Relaxed structures from a DFT study of an adlayer of Me-amd on Ni/Si-terminated NiSi(111)

They can include metastable forms and reference structures, such as a clean host or a free molecule. Learned potentials proposed many of the starting structures, and made any amorphous part.

A slab (C12H27N6Ni56Si64), relaxed in rev-vdW-DF2 with the first 68 atoms held:
165
Lattice="12.7812 0 0 -2.3901 12.0786 0 0 0 27.5" pbc="T T F"
Si 12.391 1.375 6
Si 5.402 4.395 6
Si 11.195 7.415 6
Si 4.207 10.434 6
Ni 7.761 0.351 6.214
Ni 0.773 3.371 6.214
Ni 6.566 6.391 6.214
Ni -0.422 9.41 6.214
Si 2.795 2.331 6.349
Si 8.588 5.351 6.349
Si 1.6 8.37 6.349
Si 7.393 11.39 6.349
Si 8.068 2.721 6.425
Si 1.08 5.741 6.425
Si 6.873 8.76 6.425
Si -0.115 11.78 6.425
Ni 10.09 1.681 6.56
Ni 3.102 4.701 6.56
Ni 8.895 7.721 6.56
Ni 1.907 10.74 6.56
Si 5.46 0.657 6.774
Si 11.253 3.677 6.774
Si 4.265 6.697 6.774
Si 10.058 9.716 6.774
Ni 4.741 2.824 7.511
Ni 10.534 5.844 7.511
Ni 3.546 8.863 7.511
Ni 9.339 11.883 7.511
Ni 1.213 1.257 7.78
Ni 7.007 4.277 7.78
Ni 0.018 7.296 7.78
Ni 5.811 10.316 7.78
Si 7.483 0.404 8.517
Si 0.494 3.424 8.517
Si 6.288 6.443 8.517
Si -0.701 9.463 8.517
Ni 8.646 2.4 8.731
Ni 1.658 5.42 8.731
Ni 7.451 8.439 8.731
Ni 0.463 11.459 8.731
Si 10.668 1.36 8.866
Si 3.16 1.75 8.942
Si 3.68 4.379 8.866
Si 8.953 4.77 8.942
Si 9.473 7.399 8.866
Si 1.965 7.789 8.942
Si 2.485 10.419 8.866
Si 7.758 10.809 8.942
Ni 5.182 0.71 9.077
Ni 10.975 3.73 9.077
Ni 3.987 6.749 9.077
Ni 9.78 9.769 9.077
Si 6.345 2.706 9.291
Si -0.643 5.725 9.291
Si 5.15 8.745 9.291
Si -1.838 11.765 9.291
Ni -0.167 1.853 10.028
Ni 5.627 4.873 10.028
Ni -1.362 7.892 10.028
Ni 4.432 10.912 10.028
Ni 9.087 0.286 10.296
Ni 2.099 3.305 10.296
Ni 7.892 6.325 10.296
Ni 0.903 9.345 10.296
Si 8.368 2.453 11.033
Si 1.38 5.472 11.033
Si 7.173 8.492 11.033
Si 0.185 11.512 11.033
Ni 3.747 1.42 11.242
Ni 2.521 7.479 11.247
Ni 9.539 4.465 11.255
Ni 8.32 10.511 11.274
Si 5.772 0.367 11.409
Si 11.556 3.388 11.414
Si 4.506 6.393 11.409
Si 9.825 6.842 11.443
Si 10.357 9.448 11.406
Si 2.873 9.811 11.45
Si 11.028 0.796 11.456
Si 4.036 3.77 11.485
Ni -0.956 5.751 11.542
Ni 6.072 2.724 11.555
Ni 4.888 8.746 11.583
Ni -2.118 11.805 11.593
Si 7.264 4.718 11.71
Si 1.447 1.725 11.794
Si 6.018 10.802 11.757
Si 0.237 7.748 11.868
Ni 0.718 3.902 12.54
Ni 6.425 6.899 12.573
Ni -0.494 9.95 12.618
Ni 7.651 0.956 12.67
Ni 9.96 2.381 12.841
Ni 8.71 8.396 12.821
Ni 1.752 11.34 12.792
Ni 2.95 5.293 12.887
Si 3.427 1.313 13.61
Si 2.259 7.391 13.624
Ni 11.489 0.459 13.676
Ni 4.571 3.369 13.72
Si 9.179 4.411 13.661
Ni 10.263 6.489 13.669
Ni 3.45 9.431 13.679
Si 7.954 10.461 13.655
Ni 6.859 4.568 13.838
Si -0.515 5.412 13.845
Si 10.663 8.858 13.937
Ni 5.653 10.78 13.934
Si 3.651 11.812 13.935
Ni 1.062 1.606 13.996
Si 11.916 2.849 14.011
Si 4.892 5.684 14.021
Si 5.618 8.541 14.005
Si -1.739 11.422 13.973
Ni -0.092 7.728 14.149
Si 9.282 0.667 14.223
Si 6.576 2.327 14.166
Si 8.028 6.637 14.193
Si 1.215 9.642 14.223
Si 2.334 3.495 14.269
N 4.951 6.468 15.611
N 7.326 7.043 15.749
C 5.954 7.573 15.716
H 1.642 11.905 15.892
N 9.05 1.005 16.02
N 6.944 2.082 16.023
N 1.002 9.923 16.005
N -0.105 7.905 16.142
H 11.069 0.478 16.19
H 5.23 3.267 16.202
H 3.265 5.474 16.34
H 11.315 6.335 16.308
H 3.111 7.245 16.39
C 3.826 6.405 16.527
C 7.958 1.482 16.653
C 1.488 11.135 16.659
C 10.19 0.566 16.845
C 5.862 2.642 16.85
H 8.708 5.881 16.811
C 0.455 8.923 16.752
H 4.707 8.983 16.804
C -0.736 6.859 16.938
C 5.696 8.509 16.894
H 6.454 9.307 16.871
C 7.764 6.418 16.989
H 2.454 10.976 17.174
H 5.221 1.852 17.277
H 0.003 6.111 17.281
H 7.624 11.656 17.304
H 7.018 5.685 17.356
H 0.748 11.526 17.375
H 10.423 1.304 17.625
H 4.159 6.397 17.578
H 6.259 3.274 17.658
H 7.943 7.162 17.786
H -1.273 7.261 17.813
H 5.755 7.997 17.869
C 7.877 1.312 18.151
C 0.532 9.02 18.256
H 8.468 0.455 18.487
H 6.84 1.156 18.467
H 1.419 9.58 18.57
H 8.251 2.207 18.675
H 0.577 8.023 18.708
H -0.352 9.537 18.664

A slab (C16H36N8Ni56Si64), relaxed in rev-vdW-DF2 with the first 68 atoms held:
180
Lattice="12.7812 0 0 -2.3901 12.0786 0 0 0 27.5" pbc="T T F"
Si 12.391 1.375 6
Si 5.402 4.395 6
Si 11.195 7.415 6
Si 4.207 10.434 6
Ni 7.761 0.351 6.214
Ni 0.773 3.371 6.214
Ni 6.566 6.391 6.214
Ni -0.422 9.41 6.214
Si 2.795 2.331 6.349
Si 8.588 5.351 6.349
Si 1.6 8.37 6.349
Si 7.393 11.39 6.349
Si 8.068 2.721 6.425
Si 1.08 5.741 6.425
Si 6.873 8.76 6.425
Si -0.115 11.78 6.425
Ni 10.09 1.681 6.56
Ni 3.102 4.701 6.56
Ni 8.895 7.721 6.56
Ni 1.907 10.74 6.56
Si 5.46 0.657 6.774
Si 11.253 3.677 6.774
Si 4.265 6.697 6.774
Si 10.058 9.716 6.774
Ni 4.741 2.824 7.511
Ni 10.534 5.844 7.511
Ni 3.546 8.863 7.511
Ni 9.339 11.883 7.511
Ni 1.213 1.257 7.78
Ni 7.007 4.277 7.78
Ni 0.018 7.296 7.78
Ni 5.811 10.316 7.78
Si 7.483 0.404 8.517
Si 0.494 3.424 8.517
Si 6.288 6.443 8.517
Si -0.701 9.463 8.517
Ni 8.646 2.4 8.731
Ni 1.658 5.42 8.731
Ni 7.451 8.439 8.731
Ni 0.463 11.459 8.731
Si 10.668 1.36 8.866
Si 3.16 1.75 8.942
Si 3.68 4.379 8.866
Si 8.953 4.77 8.942
Si 9.473 7.399 8.866
Si 1.965 7.789 8.942
Si 2.485 10.419 8.866
Si 7.758 10.809 8.942
Ni 5.182 0.71 9.077
Ni 10.975 3.73 9.077
Ni 3.987 6.749 9.077
Ni 9.78 9.769 9.077
Si 6.345 2.706 9.291
Si -0.643 5.725 9.291
Si 5.15 8.745 9.291
Si -1.838 11.765 9.291
Ni -0.167 1.853 10.028
Ni 5.627 4.873 10.028
Ni -1.362 7.892 10.028
Ni 4.432 10.912 10.028
Ni 9.087 0.286 10.296
Ni 2.099 3.305 10.296
Ni 7.892 6.325 10.296
Ni 0.903 9.345 10.296
Si 8.368 2.453 11.033
Si 1.38 5.472 11.033
Si 7.173 8.492 11.033
Si 0.185 11.512 11.033
Ni 3.714 1.444 11.255
Ni 9.508 4.464 11.255
Ni 2.519 7.484 11.255
Ni 8.313 10.503 11.255
Si 5.763 0.386 11.389
Si 11.024 0.798 11.433
Si 11.556 3.406 11.389
Si 4.036 3.817 11.433
Si 4.568 6.425 11.389
Si 9.829 6.837 11.432
Si 10.361 9.445 11.389
Si 2.841 9.857 11.433
Ni 6.043 2.733 11.552
Ni -0.945 5.753 11.552
Ni 4.848 8.772 11.552
Ni -2.14 11.792 11.552
Si 1.421 1.721 11.873
Si 7.213 4.74 11.873
Si 0.225 7.76 11.873
Si 6.019 10.78 11.873
Ni 7.706 0.914 12.593
Ni 0.718 3.933 12.593
Ni 6.511 6.953 12.593
Ni -0.477 9.973 12.592
Ni 9.941 2.375 12.811
Ni 2.953 5.394 12.811
Ni 8.747 8.414 12.81
Ni 1.758 11.434 12.811
Ni 11.535 0.493 13.646
Si 3.451 1.429 13.629
Ni 4.547 3.513 13.646
Si 9.244 4.449 13.629
Ni 10.34 6.533 13.646
Si 2.256 7.469 13.629
Ni 3.352 9.552 13.646
Si 8.049 10.488 13.629
Si 6.508 2.436 13.882
Si 11.89 2.861 13.911
Si -0.481 5.455 13.882
Si 4.902 5.881 13.911
Si 5.312 8.475 13.882
Si 10.695 8.9 13.911
Si -1.676 11.494 13.882
Si 3.707 11.92 13.911
Si 9.349 0.681 14.24
Ni 1.135 1.74 14.178
Si 2.361 3.701 14.24
Ni 6.929 4.76 14.179
Si 8.154 6.721 14.239
Ni -0.06 7.779 14.179
Si 1.166 9.74 14.239
Ni 5.734 10.799 14.178
N 9.028 1.053 15.996
H 10.271 2.734 15.986
N 2.039 4.073 15.996
H 3.283 5.753 15.987
N 7.834 7.094 15.996
H 9.077 8.774 15.985
N 0.844 10.113 15.996
H 2.087 11.794 15.985
N 0.993 2.025 16.172
N 6.788 5.045 16.173
N -0.201 8.064 16.172
N 5.593 11.083 16.172
H 0.395 0.05 16.487
H 6.182 3.072 16.485
H -0.799 6.089 16.487
H 5.004 9.106 16.49
H 2.862 0.038 16.638
C 9.465 2.308 16.602
H 8.655 3.058 16.636
C 2.477 5.328 16.602
H 1.668 6.078 16.635
C 8.272 8.348 16.602
H 7.462 9.098 16.637
C 1.282 11.367 16.602
C 8.314 0.152 16.724
C 1.324 3.173 16.723
C 7.121 6.192 16.724
C 0.13 9.212 16.724
C 0.285 1.032 16.97
H 11.981 1.236 17.015
C 6.08 4.053 16.972
H 4.997 4.263 17.026
C -0.909 7.071 16.97
H 10.788 7.275 17.016
C 4.886 10.089 16.968
H 3.8 10.287 17.006
H 9.864 2.152 17.618
H 2.874 5.172 17.618
H 8.673 8.192 17.617
H 1.683 11.211 17.617
H 0.679 0.961 17.998
H 6.482 3.975 17.997
H -0.514 6.999 17.998
H 5.274 10.022 18
C 7.91 0.521 18.131
C 0.919 3.543 18.13
C 6.721 6.561 18.133
C -0.273 9.581 18.131
H 7.704 1.596 18.202
H 0.71 4.617 18.199
H 6.508 7.635 18.203
H -0.482 10.656 18.201
H 0.018 2.999 18.433
H 5.825 6.014 18.441
H -1.174 9.038 18.435
H 4.617 12.058 18.433
H 8.708 0.286 18.855
H 1.718 3.311 18.854
H 7.526 6.334 18.853
H 0.526 9.349 18.854

A slab (C16H36N8Ni56Si64), relaxed in rev-vdW-DF2 with the first 68 atoms held:
180
Lattice="12.7812 0 0 -2.3901 12.0786 0 0 0 27.5" pbc="T T F"
Si 12.391 1.375 6
Si 5.402 4.395 6
Si 11.195 7.415 6
Si 4.207 10.434 6
Ni 7.761 0.351 6.214
Ni 0.773 3.371 6.214
Ni 6.566 6.391 6.214
Ni -0.422 9.41 6.214
Si 2.795 2.331 6.349
Si 8.588 5.351 6.349
Si 1.6 8.37 6.349
Si 7.393 11.39 6.349
Si 8.068 2.721 6.425
Si 1.08 5.741 6.425
Si 6.873 8.76 6.425
Si -0.115 11.78 6.425
Ni 10.09 1.681 6.56
Ni 3.102 4.701 6.56
Ni 8.895 7.721 6.56
Ni 1.907 10.74 6.56
Si 5.46 0.657 6.774
Si 11.253 3.677 6.774
Si 4.265 6.697 6.774
Si 10.058 9.716 6.774
Ni 4.741 2.824 7.511
Ni 10.534 5.844 7.511
Ni 3.546 8.863 7.511
Ni 9.339 11.883 7.511
Ni 1.213 1.257 7.78
Ni 7.007 4.277 7.78
Ni 0.018 7.296 7.78
Ni 5.811 10.316 7.78
Si 7.483 0.404 8.517
Si 0.494 3.424 8.517
Si 6.288 6.443 8.517
Si -0.701 9.463 8.517
Ni 8.646 2.4 8.731
Ni 1.658 5.42 8.731
Ni 7.451 8.439 8.731
Ni 0.463 11.459 8.731
Si 10.668 1.36 8.866
Si 3.16 1.75 8.942
Si 3.68 4.379 8.866
Si 8.953 4.77 8.942
Si 9.473 7.399 8.866
Si 1.965 7.789 8.942
Si 2.485 10.419 8.866
Si 7.758 10.809 8.942
Ni 5.182 0.71 9.077
Ni 10.975 3.73 9.077
Ni 3.987 6.749 9.077
Ni 9.78 9.769 9.077
Si 6.345 2.706 9.291
Si -0.643 5.725 9.291
Si 5.15 8.745 9.291
Si -1.838 11.765 9.291
Ni -0.167 1.853 10.028
Ni 5.627 4.873 10.028
Ni -1.362 7.892 10.028
Ni 4.432 10.912 10.028
Ni 9.087 0.286 10.296
Ni 2.099 3.305 10.296
Ni 7.892 6.325 10.296
Ni 0.903 9.345 10.296
Si 8.368 2.453 11.033
Si 1.38 5.472 11.033
Si 7.173 8.492 11.033
Si 0.185 11.512 11.033
Ni 3.744 1.443 11.257
Ni 9.537 4.462 11.257
Ni 2.549 7.482 11.257
Ni 8.342 10.501 11.257
Si 5.723 0.352 11.414
Si 11.516 3.371 11.414
Si 4.528 6.391 11.414
Si 10.321 9.411 11.414
Si 11.04 0.758 11.472
Si 4.052 3.778 11.472
Si 9.845 6.797 11.472
Si 2.857 9.817 11.472
Ni 6.073 2.707 11.584
Ni -0.915 5.727 11.584
Ni 4.878 8.746 11.584
Ni -2.11 11.766 11.584
Si 1.474 1.703 11.715
Si 7.267 4.723 11.716
Si 0.279 7.742 11.715
Si 6.072 10.762 11.715
Ni 7.632 0.859 12.571
Ni 0.644 3.879 12.571
Ni 6.437 6.898 12.571
Ni -0.551 9.918 12.571
Ni 9.932 2.297 12.837
Ni 2.944 5.317 12.837
Ni 8.737 8.336 12.837
Ni 1.749 11.356 12.837
Ni 11.546 0.33 13.709
Si 3.367 1.326 13.651
Ni 4.558 3.349 13.709
Si 9.16 4.346 13.65
Ni 10.351 6.369 13.709
Si 2.172 7.365 13.651
Ni 3.362 9.389 13.709
Si 7.965 10.385 13.65
Ni 1.057 1.638 13.843
Ni 6.85 4.658 13.843
Ni -0.138 7.677 13.843
Ni 5.655 10.697 13.843
Si 6.792 2.465 14.008
Si 11.84 2.645 14.043
Si -0.196 5.485 14.008
Si 4.852 5.664 14.043
Si 5.597 8.504 14.008
Si 10.645 8.684 14.043
Si -1.391 11.524 14.008
Si 3.657 11.704 14.043
Si 9.282 0.58 14.206
Si 2.294 3.6 14.206
Si 8.087 6.619 14.206
Si 1.099 9.639 14.206
N 6.126 0.44 15.609
N 11.92 3.459 15.609
N 4.931 6.479 15.609
N 10.725 9.499 15.609
C 7.159 1.51 15.708
C 0.171 4.53 15.708
C 5.964 7.55 15.708
C -1.024 10.569 15.708
N 8.518 0.936 15.752
N 1.53 3.957 15.752
N 7.323 6.976 15.752
N 0.335 9.996 15.752
H 10.178 2.553 16.312
H 3.189 5.574 16.312
H 8.983 8.592 16.312
H 1.994 11.613 16.312
H 4.402 1.296 16.529
H 10.197 4.313 16.532
H 3.207 7.335 16.528
H 9.002 10.353 16.532
C 5.034 0.385 16.563
C 10.829 3.402 16.564
C 3.839 6.424 16.562
C 9.634 9.442 16.564
H 5.965 2.984 16.775
H -1.024 6.003 16.774
H 4.77 9.023 16.775
H -2.219 12.043 16.774
H 1.928 0.204 16.871
C 6.929 2.463 16.879
H 2.854 2.761 16.853
H 7.722 3.224 16.87
C -0.061 5.482 16.879
H 8.646 5.778 16.852
H 0.733 6.243 16.871
C 5.733 8.502 16.88
H 1.66 8.801 16.853
H 6.527 9.262 16.871
C -1.256 11.522 16.879
H 7.451 11.817 16.852
C 8.896 0.282 16.999
C 1.908 3.303 17
C 7.701 6.322 16.999
C 0.713 9.343 17
H 1.14 2.575 17.321
H 6.932 5.595 17.321
H -0.054 8.614 17.321
H 5.736 11.634 17.321
H 5.398 0.255 17.596
H 11.194 3.27 17.596
H 4.203 6.294 17.596
H 9.999 9.309 17.596
H 9.053 1.009 17.816
H 2.064 4.031 17.816
H 7.859 7.049 17.816
H 0.869 10.07 17.817
H 6.946 1.953 17.856
H -0.044 4.972 17.856
H 5.75 7.991 17.857
H -1.239 11.012 17.856

A slab (C16H36N8Ni56Si64), relaxed in rev-vdW-DF2 with the first 68 atoms held:
180
Lattice="12.7812 0 0 -2.3901 12.0786 0 0 0 27.5" pbc="T T F"
Si 12.391 1.375 6
Si 5.402 4.395 6
Si 11.195 7.415 6
Si 4.207 10.434 6
Ni 7.761 0.351 6.214
Ni 0.773 3.371 6.214
Ni 6.566 6.391 6.214
Ni -0.422 9.41 6.214
Si 2.795 2.331 6.349
Si 8.588 5.351 6.349
Si 1.6 8.37 6.349
Si 7.393 11.39 6.349
Si 8.068 2.721 6.425
Si 1.08 5.741 6.425
Si 6.873 8.76 6.425
Si -0.115 11.78 6.425
Ni 10.09 1.681 6.56
Ni 3.102 4.701 6.56
Ni 8.895 7.721 6.56
Ni 1.907 10.74 6.56
Si 5.46 0.657 6.774
Si 11.253 3.677 6.774
Si 4.265 6.697 6.774
Si 10.058 9.716 6.774
Ni 4.741 2.824 7.511
Ni 10.534 5.844 7.511
Ni 3.546 8.863 7.511
Ni 9.339 11.883 7.511
Ni 1.213 1.257 7.78
Ni 7.007 4.277 7.78
Ni 0.018 7.296 7.78
Ni 5.811 10.316 7.78
Si 7.483 0.404 8.517
Si 0.494 3.424 8.517
Si 6.288 6.443 8.517
Si -0.701 9.463 8.517
Ni 8.646 2.4 8.731
Ni 1.658 5.42 8.731
Ni 7.451 8.439 8.731
Ni 0.463 11.459 8.731
Si 10.668 1.36 8.866
Si 3.16 1.75 8.942
Si 3.68 4.379 8.866
Si 8.953 4.77 8.942
Si 9.473 7.399 8.866
Si 1.965 7.789 8.942
Si 2.485 10.419 8.866
Si 7.758 10.809 8.942
Ni 5.182 0.71 9.077
Ni 10.975 3.73 9.077
Ni 3.987 6.749 9.077
Ni 9.78 9.769 9.077
Si 6.345 2.706 9.291
Si -0.643 5.725 9.291
Si 5.15 8.745 9.291
Si -1.838 11.765 9.291
Ni -0.167 1.853 10.028
Ni 5.627 4.873 10.028
Ni -1.362 7.892 10.028
Ni 4.432 10.912 10.028
Ni 9.087 0.286 10.296
Ni 2.099 3.305 10.296
Ni 7.892 6.325 10.296
Ni 0.903 9.345 10.296
Si 8.368 2.453 11.033
Si 1.38 5.472 11.033
Si 7.173 8.492 11.033
Si 0.185 11.512 11.033
Ni 3.716 1.443 11.255
Ni 9.509 4.463 11.254
Ni 2.52 7.483 11.255
Ni 8.314 10.502 11.255
Si 5.764 0.385 11.39
Si 11.024 0.797 11.432
Si 11.557 3.405 11.39
Si 4.036 3.816 11.432
Si 4.569 6.424 11.39
Si 9.829 6.836 11.432
Si 10.362 9.444 11.39
Si 2.841 9.855 11.432
Ni 6.043 2.732 11.552
Ni -0.945 5.751 11.552
Ni 4.848 8.771 11.552
Ni -2.14 11.791 11.552
Si 1.421 1.719 11.873
Si 7.215 4.739 11.872
Si 0.226 7.758 11.873
Si 6.02 10.778 11.873
Ni 7.708 0.912 12.592
Ni 0.72 3.931 12.592
Ni 6.513 6.951 12.592
Ni -0.475 9.971 12.592
Ni 9.943 2.373 12.812
Ni 2.955 5.392 12.811
Ni 8.748 8.412 12.812
Ni 1.76 11.432 12.812
Ni 11.537 0.491 13.645
Si 3.453 1.427 13.629
Ni 4.549 3.511 13.645
Si 9.246 4.447 13.629
Ni 10.342 6.53 13.645
Si 2.259 7.466 13.629
Ni 3.354 9.55 13.645
Si 8.051 10.486 13.629
Si 6.509 2.433 13.88
Si 11.893 2.858 13.913
Si -0.479 5.453 13.88
Si 4.905 5.878 13.913
Si 5.314 8.472 13.88
Si 10.698 8.898 13.913
Si -1.674 11.492 13.88
Si 3.71 11.917 13.913
Si 9.352 0.677 14.239
Ni 1.138 1.737 14.178
Si 2.364 3.697 14.239
Ni 6.931 4.756 14.178
Si 8.156 6.717 14.239
Ni -0.057 7.776 14.178
Si 1.169 9.736 14.239
Ni 5.736 10.795 14.178
N 9.042 1.041 15.999
H 10.281 2.724 15.982
N 2.054 4.06 15.999
H 3.294 5.744 15.982
N 7.846 7.08 15.999
H 9.088 8.762 15.983
N 0.859 10.1 15.999
H 2.099 11.783 15.983
N 1.013 2.009 16.174
N 6.806 5.029 16.173
N -0.181 8.048 16.174
N 5.611 11.068 16.174
H 0.424 0.03 16.479
H 6.224 3.048 16.482
H -0.761 6.067 16.482
H 5.027 9.088 16.481
C 9.49 2.29 16.61
C 2.503 5.309 16.611
C 8.295 8.329 16.61
C 1.307 11.349 16.61
H 2.886 0.018 16.668
C 8.342 0.131 16.731
H 8.679 3.037 16.67
C 1.355 3.151 16.731
H 1.692 6.056 16.671
C 7.147 6.171 16.731
H 7.486 9.076 16.669
C 0.16 9.19 16.731
C 0.32 1.007 16.973
H 12.017 1.209 17.038
C 6.113 4.026 16.972
H 5.027 4.223 17.028
C -0.873 7.045 16.972
H 10.822 7.242 17.03
C 4.918 10.065 16.972
H 3.833 10.264 17.032
H 9.911 2.124 17.616
H 2.924 5.143 17.616
H 8.716 8.162 17.616
H 1.726 11.184 17.616
H 0.731 0.925 17.994
H 6.517 3.95 17.996
H -0.468 6.968 17.996
H 5.325 9.987 17.995
C 7.971 0.484 18.151
H 7.758 1.556 18.238
C 0.986 3.503 18.152
H 0.768 4.575 18.237
C 6.774 6.523 18.15
H 6.566 7.597 18.238
C -0.211 9.543 18.151
H -0.426 10.615 18.237
H 0.1 2.947 18.477
H 5.881 5.975 18.469
H -1.099 8.989 18.474
H 4.692 12.01 18.473
H 8.791 0.25 18.851
H 1.809 3.275 18.85
H 7.59 6.284 18.852
H 0.61 9.31 18.851

A slab (C16H36N8Ni56Si64), relaxed in rev-vdW-DF2 with the first 68 atoms held:
180
Lattice="12.7812 0 0 -2.3901 12.0786 0 0 0 27.5" pbc="T T F"
Si 12.391 1.375 6
Si 5.402 4.395 6
Si 11.195 7.415 6
Si 4.207 10.434 6
Ni 7.761 0.351 6.214
Ni 0.773 3.371 6.214
Ni 6.566 6.391 6.214
Ni -0.422 9.41 6.214
Si 2.795 2.331 6.349
Si 8.588 5.351 6.349
Si 1.6 8.37 6.349
Si 7.393 11.39 6.349
Si 8.068 2.721 6.425
Si 1.08 5.741 6.425
Si 6.873 8.76 6.425
Si -0.115 11.78 6.425
Ni 10.09 1.681 6.56
Ni 3.102 4.701 6.56
Ni 8.895 7.721 6.56
Ni 1.907 10.74 6.56
Si 5.46 0.657 6.774
Si 11.253 3.677 6.774
Si 4.265 6.697 6.774
Si 10.058 9.716 6.774
Ni 4.741 2.824 7.511
Ni 10.534 5.844 7.511
Ni 3.546 8.863 7.511
Ni 9.339 11.883 7.511
Ni 1.213 1.257 7.78
Ni 7.007 4.277 7.78
Ni 0.018 7.296 7.78
Ni 5.811 10.316 7.78
Si 7.483 0.404 8.517
Si 0.494 3.424 8.517
Si 6.288 6.443 8.517
Si -0.701 9.463 8.517
Ni 8.646 2.4 8.731
Ni 1.658 5.42 8.731
Ni 7.451 8.439 8.731
Ni 0.463 11.459 8.731
Si 10.668 1.36 8.866
Si 3.16 1.75 8.942
Si 3.68 4.379 8.866
Si 8.953 4.77 8.942
Si 9.473 7.399 8.866
Si 1.965 7.789 8.942
Si 2.485 10.419 8.866
Si 7.758 10.809 8.942
Ni 5.182 0.71 9.077
Ni 10.975 3.73 9.077
Ni 3.987 6.749 9.077
Ni 9.78 9.769 9.077
Si 6.345 2.706 9.291
Si -0.643 5.725 9.291
Si 5.15 8.745 9.291
Si -1.838 11.765 9.291
Ni -0.167 1.853 10.028
Ni 5.627 4.873 10.028
Ni -1.362 7.892 10.028
Ni 4.432 10.912 10.028
Ni 9.087 0.286 10.296
Ni 2.099 3.305 10.296
Ni 7.892 6.325 10.296
Ni 0.903 9.345 10.296
Si 8.368 2.453 11.033
Si 1.38 5.472 11.033
Si 7.173 8.492 11.033
Si 0.185 11.512 11.033
Ni 3.716 1.443 11.253
Ni 9.509 4.462 11.253
Ni 2.521 7.482 11.253
Ni 8.314 10.501 11.253
Si 5.765 0.384 11.395
Si 11.023 0.798 11.432
Si 11.558 3.403 11.395
Si 4.035 3.817 11.432
Si 4.57 6.423 11.395
Si 9.828 6.837 11.432
Si 10.363 9.443 11.395
Si 2.84 9.857 11.432
Ni 6.043 2.73 11.55
Ni -0.945 5.75 11.55
Ni 4.848 8.77 11.55
Ni -2.14 11.789 11.55
Si 1.42 1.719 11.869
Si 7.213 4.739 11.869
Si 0.225 7.758 11.869
Si 6.018 10.778 11.869
Ni 7.708 0.913 12.593
Ni 0.72 3.933 12.593
Ni 6.513 6.952 12.593
Ni -0.475 9.972 12.593
Ni 9.945 2.376 12.818
Ni 2.957 5.395 12.818
Ni 8.75 8.415 12.818
Ni 1.762 11.434 12.818
Ni 11.542 0.495 13.641
Si 3.453 1.435 13.619
Ni 4.554 3.515 13.641
Si 9.246 4.455 13.619
Ni 10.347 6.535 13.641
Si 2.258 7.474 13.619
Ni 3.359 9.554 13.641
Si 8.051 10.494 13.619
Si 6.51 2.431 13.882
Si 11.892 2.867 13.931
Si -0.479 5.45 13.882
Si 4.904 5.887 13.931
Si 5.314 8.47 13.882
Si 10.697 8.906 13.931
Si -1.674 11.49 13.882
Si 3.709 11.926 13.931
Si 9.352 0.672 14.235
Ni 1.133 1.737 14.171
Si 2.364 3.692 14.235
Ni 6.926 4.757 14.171
Si 8.158 6.711 14.235
Ni -0.062 7.776 14.171
Si 1.169 9.731 14.235
Ni 5.731 10.796 14.171
H 9.8 2.939 15.874
H 2.81 5.958 15.874
H 8.604 8.978 15.874
H 1.616 11.997 15.874
N 9.135 0.966 16.022
N 2.146 3.986 16.022
N 7.94 7.005 16.022
N 0.951 10.025 16.022
N 1.065 1.955 16.171
N 6.858 4.975 16.171
N -0.13 7.994 16.171
N 5.663 11.015 16.171
H 12.307 0.563 16.334
H 5.322 3.58 16.334
H 11.113 6.601 16.334
H 4.128 9.618 16.333
C 9.625 2.187 16.656
C 2.637 5.206 16.656
C 8.431 8.226 16.656
C 1.442 11.245 16.656
C 1.591 2.996 16.776
C 7.385 6.015 16.776
C 0.396 9.035 16.776
C 6.189 12.055 16.776
C 0.38 0.922 16.93
C 6.173 3.943 16.932
C -0.815 6.961 16.93
C 4.978 9.983 16.932
H 1.032 0.045 17.095
H 6.827 3.068 17.103
H -0.162 6.085 17.097
H 5.632 9.109 17.106
H 10.577 2.032 17.194
H 3.589 5.051 17.193
H 9.383 8.071 17.193
H 2.394 11.09 17.193
H 8.884 2.604 17.357
H 1.897 5.622 17.358
H 7.69 8.642 17.358
H 0.702 11.662 17.358
H -0.001 1.273 17.903
H 5.789 4.297 17.902
H -1.196 7.312 17.903
H 4.591 10.338 17.901
C 8.616 0.124 18.279
C 1.63 3.144 18.279
C 7.424 6.162 18.279
C 0.435 9.183 18.279
H 7.753 0.707 18.643
H 9.525 0.651 18.594
H 0.773 3.737 18.642
H 2.544 3.663 18.593
H 6.564 6.748 18.644
H 8.335 6.686 18.593
H 1.349 9.702 18.593
H -0.422 9.776 18.642
H 1.603 2.17 18.776
H 7.404 5.186 18.775
H 0.409 8.209 18.776
H 6.209 11.227 18.774
